Relaxed structures from a DFT study of gaseous CF2=CFCH=CH2; name: 1,1,2-trifluoro-1,3-butadiene

They can include metastable forms and fragments. An ion may have rearranged or come apart. Learned potentials proposed many of the starting structures.

The neutral form of the molecule with SMILES C=CC(F)=C(F)F (4 C, 3 F and 3 H atoms, singlet), relaxed in ωB97X-D3(BJ):
10
pbc="F F F"
C -1.802 -0.265 0.424
C -0.641 0.357 0.249
C 0.562 -0.313 -0.22
F 0.473 -1.63 -0.484
C 1.742 0.271 -0.405
F 1.963 1.554 -0.183
F 2.825 -0.344 -0.828
H -1.914 -1.324 0.222
H -2.672 0.276 0.775
H -0.536 1.417 0.452

The cation of the molecule with SMILES C=CC(F)=C(F)F (4 C, 3 F and 3 H atoms, charge +1, doublet), relaxed in ωB97X-D3(BJ):
10
pbc="F F F"
C -1.807 -0.468 -0.164
C -0.685 0.307 -0.087
C 0.583 -0.27 0.074
F 0.742 -1.565 0.157
C 1.769 0.48 0.159
F 1.77 1.752 0.093
F 2.906 -0.062 0.306
H -2.782 -0.011 -0.288
H -1.755 -1.55 -0.103
H -0.741 1.388 -0.148

The anion of the molecule with SMILES C=CC(F)=C(F)F (4 C, 3 F and 3 H atoms, charge -1, doublet), relaxed in ωB97X-D3(BJ):
10
pbc="F F F"
C 1.707 -0.425 0.744
C 0.468 -0.52 0.156
C -0.431 0.509 -0.126
F -0.05 1.789 0.226
C -1.801 0.397 -0.459
F -2.298 1.363 -1.333
F -2.138 -0.832 -1.001
H 2.113 0.529 1.059
H 2.321 -1.309 0.878
H 0.108 -1.501 -0.145

The neutral form of the molecule with SMILES C=C[C]=C(F)F (4 C, 2 F and 3 H atoms, doublet), relaxed in ωB97X-D3(BJ):
9
pbc="F F F"
C -1.747 0.306 0.007
C -0.679 -0.519 0.292
C 0.618 -0.203 0.037
C 1.853 0.092 -0.197
F 2.673 0.715 0.647
F 2.512 -0.177 -1.321
H -1.593 1.276 -0.448
H -2.76 -0.003 0.233
H -0.877 -1.487 0.749

The cation of the molecule with SMILES C=C[C]=C(F)F (4 C, 2 F and 3 H atoms, charge +1, singlet), relaxed in ωB97X-D3(BJ):
9
pbc="F F F"
C -1.527 0.743 -0.28
C -0.836 -0.291 0.32
C 0.507 -0.319 0.145
C 1.811 -0.437 0.033
F 2.368 -1.079 -0.938
F 2.629 0.111 0.869
H -0.999 1.497 -0.859
H -2.608 0.828 -0.193
H -1.346 -1.053 0.903

The anion of the molecule with SMILES C=C[C]=C(F)F (4 C, 2 F and 3 H atoms, charge -1, singlet), relaxed in ωB97X-D3(BJ):
9
pbc="F F F"
C -1.645 0.179 -0.405
C -0.64 -0.397 0.292
C 0.537 0.193 0.85
C 1.697 0.206 0.282
F 2.096 -0.286 -0.957
F 2.863 0.728 0.79
H -1.622 1.234 -0.664
H -2.51 -0.398 -0.718
H -0.776 -1.458 0.531

The neutral form of the molecule with SMILES [CH]=CC(F)=C(F)F (4 C, 3 F and 2 H atoms, doublet), relaxed in ωB97X-D3(BJ):
9
pbc="F F F"
C -1.935 0.784 -0.409
C -0.683 0.778 -0.024
C 0.166 -0.412 -0.053
F -0.389 -1.549 -0.508
C 1.435 -0.452 0.337
F 2.192 -1.526 0.314
F 2.088 0.599 0.799
H -2.665 0.093 -0.804
H -0.209 1.684 0.348

The cation of the molecule with SMILES [CH]=CC(F)=C(F)F (4 C, 3 F and 2 H atoms, charge +1, singlet), relaxed in ωB97X-D3(BJ):
9
pbc="F F F"
C -1.227 -0.386 1.416
C -0.591 -0.241 0.311
C 0.06 -0.1 -0.851
F -0.413 -0.517 -2.015
C 1.319 0.516 -0.873
F 1.89 0.953 0.168
F 1.967 0.672 -1.943
H -1.916 0.384 1.765
H -1.089 -1.281 2.022

The anion of the molecule with SMILES [CH]=CC(F)=C(F)F (4 C, 3 F and 2 H atoms, charge -1, singlet), relaxed in ωB97X-D3(BJ):
9
pbc="F F F"
C -2.035 0.909 -0.427
C -0.74 0.833 -0.034
C 0.116 -0.358 -0.054
F -0.413 -1.521 -0.516
C 1.385 -0.457 0.334
F 2.135 -1.574 0.301
F 2.111 0.559 0.822
H -2.357 -0.095 -0.775
H -0.201 1.704 0.351

The neutral form of the molecule with SMILES C=CC(F)=[C]F (4 C, 2 F and 3 H atoms, doublet), relaxed in ωB97X-D3(BJ):
9
pbc="F F F"
C -1.633 -0.067 -0.17
C -0.418 0.441 -0.349
C 0.793 -0.149 0.204
F 0.641 -1.279 0.934
C 2.009 0.347 0.036
F 3.16 -0.082 0.468
H -2.502 0.412 -0.605
H -1.789 -0.967 0.411
H -0.262 1.344 -0.93

The cation of the molecule with SMILES C=CC(F)=[C]F (4 C, 2 F and 3 H atoms, charge +1, singlet), relaxed in ωB97X-D3(BJ):
9
pbc="F F F"
C -0.852 -0.167 -0.527
C 0.473 0.605 -0.655
C 1.04 0.069 0.47
F 2.162 0.192 1.09
C -0.2 -0.52 0.79
F -0.675 -1 1.852
H -0.976 -0.998 -1.222
H -1.759 0.435 -0.455
H 0.786 1.385 -1.343

The anion of the molecule with SMILES C=CC(F)=[C]F (4 C, 2 F and 3 H atoms, charge -1, singlet), relaxed in ωB97X-D3(BJ):
9
pbc="F F F"
C -1.638 -0.083 -0.165
C -0.405 0.421 -0.332
C 0.836 -0.101 0.176
F 0.69 -1.271 0.923
C 2.025 0.506 -0.059
F 3.065 -0.218 0.559
H -2.504 0.405 -0.601
H -1.804 -0.989 0.41
H -0.265 1.33 -0.911

The neutral form of the molecule with SMILES C=[C]C(F)=C(F)F (4 C, 3 F and 2 H atoms, doublet), relaxed in ωB97X-D3(BJ):
9
pbc="F F F"
C 1.866 0.467 -0.255
C 0.703 -0.101 -0.16
C -0.513 -0.633 -0.112
F -0.715 -1.915 -0.483
C -1.696 0.062 0.234
F -2.777 -0.586 0.626
F -1.619 1.278 0.745
H 2.163 1.003 -1.154
H 2.588 0.426 0.558

The anion of the molecule with SMILES C=[C]C(F)=C(F)F (4 C, 3 F and 2 H atoms, charge -1, singlet), relaxed in ωB97X-D3(BJ):
9
pbc="F F F"
C 0.782 0.749 1.336
C 1.173 -0.096 0.372
C 0.314 -0.285 -0.759
F 0.919 -0.279 -2
C -0.991 -0.574 -0.821
F -1.628 -1.076 -1.908
F -1.803 -0.688 0.244
H -0.133 1.361 1.285
H 1.366 0.889 2.25
